Relaxed point defects in Zn2PtO4 (P4122)

Each is one defect in a periodic cell, named by the atoms that it adds and removes. Nearby atoms may have rearranged, and its site needn't be the most stable one. Unless it was free, the lattice is the bulk crystal's, which may come from another functional.

Pt in place of one O atom (O63Pt17Zn32, charge -3, atomic moments summing to 0.9 μB), loosely relaxed in r2SCAN:
112
Lattice="6.0507 6.0507 -8.5123 6.0507 -6.0507 -8.5123 -6.0507 6.0507 -8.5123" pbc="T T T"
O 5.99 4.53 -23.36
Zn 4.626 6.113 -23.345
O 4.599 3.192 -21.423
O 5.229 6.539 -21.414
Pt 3.109 4.611 -21.294
Zn 6.018 4.732 -21.273
O 7.581 3.211 -21.197
O 2.871 4.44 -19.292
Pt 7.523 3.058 -19.173
O 6.147 4.526 -19.212
O 6.12 1.618 -19.122
O 8.929 1.564 -19.071
O 2.874 7.574 -19.046
Zn 4.464 4.436 -18.112
O 1.603 2.889 -17.154
O 7.584 2.916 -17.157
O 7.609 0.108 -17.075
O 1.572 6.113 -17.089
O 1.561 8.939 -17.122
O 4.512 0.033 -16.968
O 10.495 0.097 -16.982
Pt 3.011 1.422 -16.988
Zn 6.015 1.426 -17.031
Pt 9.059 1.5 -17.048
O 4.461 6.086 -17.026
Zn 0.024 7.448 -17.041
Pt 3.025 7.496 -17.033
O 4.476 2.844 -16.887
Zn 1.538 4.459 -15.976
O -0.174 1.702 -15.151
O 9.175 1.595 -15.027
O 3.177 7.525 -15.017
O -0.057 7.644 -14.961
Zn 4.826 -0.089 -14.926
O 5.982 1.546 -14.944
Pt 4.512 2.963 -14.862
O -0.106 4.518 -14.883
O 6.064 4.536 -14.86
Zn 4.686 5.957 -14.944
Zn -1.385 6.096 -14.911
Pt -1.438 9.118 -14.915
O 9.292 -1.476 -14.828
O 3.134 4.497 -14.77
Pt 2.696 1.087 -14.511
Zn 7.568 1.515 -13.819
Zn 1.552 7.624 -13.845
Zn 0.634 1.675 -13.369
O -1.53 3.218 -12.91
Pt 3.111 -1.535 -12.768
Zn 6.193 -1.521 -12.809
O 1.824 -0.01 -12.76
O 4.486 3.172 -12.826
Pt 3.009 4.588 -12.757
Zn 6.054 4.616 -12.829
Zn -0.026 4.755 -12.765
O 4.477 5.933 -12.836
O -1.59 5.997 -12.834
O 4.641 -0.229 -12.748
O 7.66 -0.074 -12.72
O 7.616 3.148 -12.657
O 1.574 6.013 -12.72
O 1.43 3.273 -12.568
Zn 4.508 1.481 -11.779
Zn -1.566 7.649 -11.743
Zn -1.571 1.625 -11.595
O 2.898 -1.525 -10.757
O -3.137 4.461 -10.751
Pt 7.501 -3.087 -10.679
O 6.133 -1.6 -10.66
Zn 7.427 -0.054 -10.672
Zn 1.438 0.045 -10.686
O 6.142 4.464 -10.716
O 2.888 4.582 -10.729
O -3.186 7.573 -10.708
O 6.131 1.562 -10.606
Pt 7.525 3.015 -10.638
Pt 1.486 3.101 -10.577
O 0.077 4.526 -10.641
Zn 1.371 6.099 -10.64
O 6.088 -4.527 -10.535
O 0.128 1.638 -10.526
O 2.906 1.605 -10.537
Zn 4.525 -1.493 -9.607
Zn 4.544 4.552 -9.587
Zn -1.547 4.494 -9.543
O -4.486 6.066 -8.66
Zn 6.075 -4.688 -8.551
O 1.643 0.09 -8.621
O 1.593 2.914 -8.574
O 4.435 -3.1 -8.452
O 4.498 0.109 -8.481
Zn 0.029 1.322 -8.515
Pt 3.061 1.509 -8.522
O -1.523 2.835 -8.432
O 4.536 2.919 -8.428
Zn 1.538 -1.492 -7.469
Zn 1.613 4.544 -7.437
Zn -4.472 4.593 -7.405
Pt 4.511 -2.947 -6.451
O -0.044 1.456 -6.512
O 3.191 1.569 -6.503
Pt -1.436 2.927 -6.403
O -0.026 4.385 -6.374
O 3.136 -1.446 -6.271
O -2.831 4.395 -6.28
Zn 1.539 1.472 -5.342
O -1.572 3.045 -4.395
Pt 3.023 -1.464 -4.26
O 1.554 -0.13 -4.206
O 1.118 2.847 -4.114
Zn -1.49 1.492 -3.211
Zn 1.422 0.009 -2.175

Pt in place of one Zn atom (O64Pt17Zn31, charge +2), loosely relaxed in r2SCAN:
112
Lattice="6.0507 6.0507 -8.5123 6.0507 -6.0507 -8.5123 -6.0507 6.0507 -8.5123" pbc="T T T"
O 5.935 4.506 -23.353
Zn 4.59 6.033 -23.336
O 4.502 3.16 -21.392
Zn 6.043 4.648 -21.264
O 4.469 5.97 -21.302
O 7.588 3.157 -21.168
Zn 4.513 7.586 -20.185
O 2.883 4.492 -19.262
Pt 7.525 3.021 -19.151
O 6.139 4.471 -19.196
O 2.891 1.536 -19.051
O 6.136 1.569 -19.095
O 8.936 1.536 -19.039
O 2.881 7.593 -19.042
Zn 4.528 4.529 -18.088
O 1.514 0.136 -17.069
O 7.643 0.082 -17.073
O 1.5 2.87 -17.118
O 7.6 2.874 -17.126
O 1.575 6.132 -17.084
O 1.549 8.956 -17.131
O 4.462 0.08 -16.979
O 10.588 0.133 -16.982
Zn 6.052 1.375 -17.026
Pt 3.047 1.477 -17.029
Pt 9.06 1.479 -17.024
O 4.467 6.136 -16.977
Pt 3.023 7.531 -17.022
O 4.504 2.874 -16.927
Zn 1.526 4.597 -15.901
Zn 1.505 10.52 -15.909
O 3.167 1.535 -15.013
O 9.212 1.536 -15.001
O -0.079 1.559 -14.996
O 5.967 1.57 -14.957
O -0.082 7.639 -14.956
O 3.162 7.589 -15.003
Zn 4.664 -0.005 -14.888
Pt -1.495 3.031 -14.876
Pt 4.575 3.019 -14.903
O 5.963 4.469 -14.856
Zn -1.387 6.066 -14.89
Zn 4.661 6.051 -14.902
Pt -1.483 9.08 -14.901
O 3.152 -1.542 -14.793
O 9.2 -1.545 -14.793
O -0.098 4.47 -14.833
O 3.166 4.503 -14.792
Zn 1.601 1.518 -13.796
Zn 7.566 1.526 -13.819
Zn 1.532 7.58 -13.834
O 4.506 -2.895 -12.87
O -1.546 3.154 -12.88
O 4.516 3.156 -12.884
Pt 3.019 -1.484 -12.771
Pt 9.072 -1.48 -12.768
Zn 6.046 -1.379 -12.783
O 4.465 -0.088 -12.819
Pt -3.02 4.569 -12.773
Pt 3.034 4.566 -12.772
Zn 6.059 4.649 -12.789
Zn 0.007 4.672 -12.757
O -1.572 5.961 -12.825
O 4.486 5.957 -12.821
O 7.599 -2.897 -12.659
O 1.566 -0.095 -12.719
O 7.624 -0.09 -12.714
O 1.546 3.156 -12.67
O 7.6 3.16 -12.661
O 1.588 5.963 -12.721
Zn 4.521 1.529 -11.707
Zn -1.513 7.577 -11.721
Zn 4.451 7.57 -11.744
Pt 7.546 -3.02 -10.664
O 6.15 -1.58 -10.707
O 2.886 -1.548 -10.749
Zn 7.439 0.016 -10.65
O -3.147 4.507 -10.747
O 0.094 4.473 -10.691
O 2.899 4.509 -10.748
O 6.169 4.506 -10.699
Zn 1.39 6.046 -10.652
Zn 1.391 0 -10.637
O 0.091 1.578 -10.59
O 6.134 1.588 -10.584
Pt 1.485 3.021 -10.643
Pt 7.535 3.03 -10.64
O 6.131 -4.492 -10.543
O 2.891 1.538 -10.537
Zn 4.527 -1.452 -9.64
Zn -1.515 4.497 -9.579
Zn 4.547 4.466 -9.633
O 1.585 0.085 -8.562
O 1.549 2.886 -8.627
Pt 6.047 -4.586 -8.514
O 4.477 0.082 -8.456
Zn 0.001 1.386 -8.514
Zn 6.052 1.397 -8.514
Pt 3.029 1.48 -8.518
O 4.551 -3.177 -8.421
O -1.547 2.886 -8.401
O 4.504 2.905 -8.409
Zn 1.523 -1.522 -7.452
Zn 1.517 4.497 -7.45
O 3.171 1.542 -6.498
O -0.09 1.578 -6.438
Pt -1.484 3.022 -6.385
O 3.169 -1.559 -6.278
O -0.091 4.473 -6.337
Zn 1.538 1.535 -5.353
O 1.583 -0.082 -4.237
Zn 1.463 -0.016 -2.204

Pt in place of one Zn atom (O64Pt17Zn31, charge +1, atomic moments summing to 0.9 μB), loosely relaxed in r2SCAN:
112
Lattice="6.0507 6.0507 -8.5123 6.0507 -6.0507 -8.5123 -6.0507 6.0507 -8.5123" pbc="T T T"
Zn 4.641 6.052 -23.324
O 4.513 3.164 -21.387
Pt 3.032 4.577 -21.276
Zn 6.056 4.654 -21.259
O 4.48 5.963 -21.279
O 7.599 3.152 -21.165
O 2.892 4.509 -19.257
O 6.149 4.466 -19.187
O 2.894 1.537 -19.07
O 6.142 1.57 -19.094
Pt 7.539 3.017 -19.146
O 8.951 1.535 -19.031
O 2.88 7.597 -19.046
Zn 4.525 4.526 -18.093
O 1.505 2.866 -17.157
O 1.541 0.095 -17.1
O 7.637 0.081 -17.067
O 7.609 2.877 -17.123
O 1.573 6.128 -17.081
O 1.543 8.95 -17.136
O 4.463 0.079 -16.984
Zn 6.05 1.379 -17.026
Pt 3.034 1.468 -17.047
Pt 9.067 1.468 -17.004
O 4.467 6.136 -16.979
Pt 3.019 7.531 -17.029
O 10.558 0.091 -16.95
O 4.495 2.876 -16.929
Zn 1.518 4.557 -15.928
Zn 1.511 10.536 -15.932
O 3.151 1.536 -15.02
O 9.209 1.535 -14.982
O 5.96 1.57 -14.958
O -0.083 7.629 -14.953
O 3.159 7.594 -15.01
Zn 4.65 0 -14.897
Pt 4.564 3.017 -14.907
O 5.954 4.467 -14.865
Zn 4.655 6.05 -14.909
Zn -1.39 6.055 -14.893
Pt -1.476 9.079 -14.896
O 3.148 -1.537 -14.794
O 9.221 -1.536 -14.787
O -0.11 1.57 -14.774
Pt -1.487 3.025 -14.85
O -0.091 4.47 -14.823
O 3.152 4.497 -14.795
O -0.095 10.54 -14.832
Zn 1.583 1.533 -13.769
Zn 7.563 1.528 -13.822
Zn 1.533 7.579 -13.835
O 4.507 -2.882 -12.895
O -1.554 3.17 -12.852
O 4.504 3.153 -12.887
Pt 3.024 -1.483 -12.768
Zn 6.05 -1.379 -12.791
O 4.468 -0.084 -12.825
Pt 3.028 4.569 -12.772
Zn 0.004 4.671 -12.751
Zn 6.046 4.654 -12.794
O -1.576 5.962 -12.824
O 4.474 5.957 -12.842
O 7.606 -2.881 -12.689
O 1.579 -0.095 -12.697
O 7.629 -0.088 -12.717
O 7.589 3.164 -12.666
O 1.584 5.967 -12.714
O 1.546 3.169 -12.644
Zn 4.47 7.584 -11.769
Zn -1.527 1.539 -11.676
Zn 4.519 1.528 -11.706
Zn -1.511 7.578 -11.718
O -3.169 4.517 -10.753
Pt 7.541 -3.023 -10.692
O 2.901 -1.555 -10.745
O 6.146 -1.579 -10.718
O 0.096 4.48 -10.68
O 2.903 4.514 -10.745
O 6.147 4.491 -10.708
Zn 1.396 -0.001 -10.63
Zn 7.445 0.006 -10.649
O 0.096 1.582 -10.579
O 6.136 1.579 -10.588
Pt 1.49 3.029 -10.628
Pt 7.528 3.03 -10.644
Zn 1.401 6.05 -10.643
O 2.894 1.543 -10.531
Zn 4.538 -1.492 -9.616
Zn -1.533 4.506 -9.593
Zn 4.54 4.486 -9.606
O 1.584 0.085 -8.561
O 1.556 2.889 -8.61
Pt 6.051 -4.619 -8.513
O 4.479 0.075 -8.46
Zn 0.001 1.388 -8.514
Zn 6.051 1.39 -8.515
Pt 3.033 1.479 -8.512
O 4.551 -3.19 -8.385
O -1.554 2.889 -8.417
O 4.511 2.896 -8.405
Zn 1.527 -1.525 -7.447
Zn 1.534 4.505 -7.434
O 3.172 1.543 -6.494
O -0.095 1.583 -6.45
Pt -1.488 3.03 -6.398
O 3.162 -1.545 -6.284
O -0.095 4.48 -6.348
Zn 1.529 1.539 -5.352
Pt 3.019 -1.472 -4.264
O 1.571 -0.088 -4.261
Zn 1.41 0.003 -2.218
O 0.112 1.573 -2.25
